Relaxed point defects in ZnMg3Te4 (I-42m)

Each is one defect in a periodic cell, named by the atoms that it adds and removes. Nearby atoms may have rearranged, and its site needn't be the most stable one. Unless it was free, the lattice is the bulk crystal's, which may come from another functional.

One Te vacancy (Mg24Te31Zn8), relaxed in r2SCAN+rVV10:
63
Lattice="-12.7111 0 0 0 -12.7111 0 19.0667 19.0667 12.6874" pbc="T T T"
Zn -6.388 -6.388 0.036
Zn 0.007 -6.419 0.02
Mg -3.219 -3.219 0.008
Zn -6.419 0.007 0.02
Mg -3.175 -9.509 0.081
Mg -9.509 -3.175 0.081
Mg -9.792 -9.792 0.463
Te -1.39 -8.008 1.613
Te -7.925 -7.925 1.564
Te -4.848 -4.848 1.584
Te 1.534 -4.845 1.554
Te -1.554 -1.554 1.577
Te -8.008 -1.39 1.613
Te -4.845 1.534 1.554
Mg 2.902 0.466 2.919
Mg 0.466 2.902 2.919
Mg -3.104 -6.402 3.16
Mg 3.2 -6.354 3.211
Mg 0.078 -3.162 3.207
Mg -6.402 -3.104 3.16
Mg -3.162 0.078 3.207
Mg -6.354 3.2 3.211
Te 1.705 -1.49 4.704
Te -1.49 1.705 4.704
Te -1.627 -4.686 4.791
Te 4.707 -4.663 4.825
Te -4.686 -1.627 4.791
Te 4.681 1.651 4.793
Te -4.663 4.707 4.825
Te 1.651 4.681 4.793
Zn -3.158 -3.158 6.337
Zn 3.16 -3.08 6.303
Mg 0.011 0.011 6.34
Mg 6.348 0.009 6.32
Zn -3.08 3.16 6.303
Zn 3.202 3.202 6.345
Mg 0.009 6.348 6.32
Mg 6.366 6.366 6.335
Te 8.073 1.607 7.859
Te 1.662 1.662 7.899
Te 4.725 4.725 7.909
Te 11.084 4.719 7.903
Te 8.018 8.018 7.87
Te 1.607 8.073 7.859
Te 4.719 11.084 7.903
Te 11.074 11.074 7.898
Mg 6.385 3.122 9.471
Mg 12.72 3.173 9.541
Mg 3.122 6.385 9.471
Mg 9.569 6.411 9.519
Mg 6.411 9.569 9.519
Mg 3.173 12.72 9.541
Mg 12.65 9.523 9.598
Mg 9.523 12.65 9.598
Te 7.926 4.798 11.126
Te 4.798 7.926 11.126
Te 14.229 4.855 11.176
Te 14.247 11.174 11.187
Te 4.855 14.229 11.176
Te 11.174 14.247 11.187
Te 11.059 7.946 11.29
Te 7.946 11.059 11.29
Zn 6.019 6.019 12.353
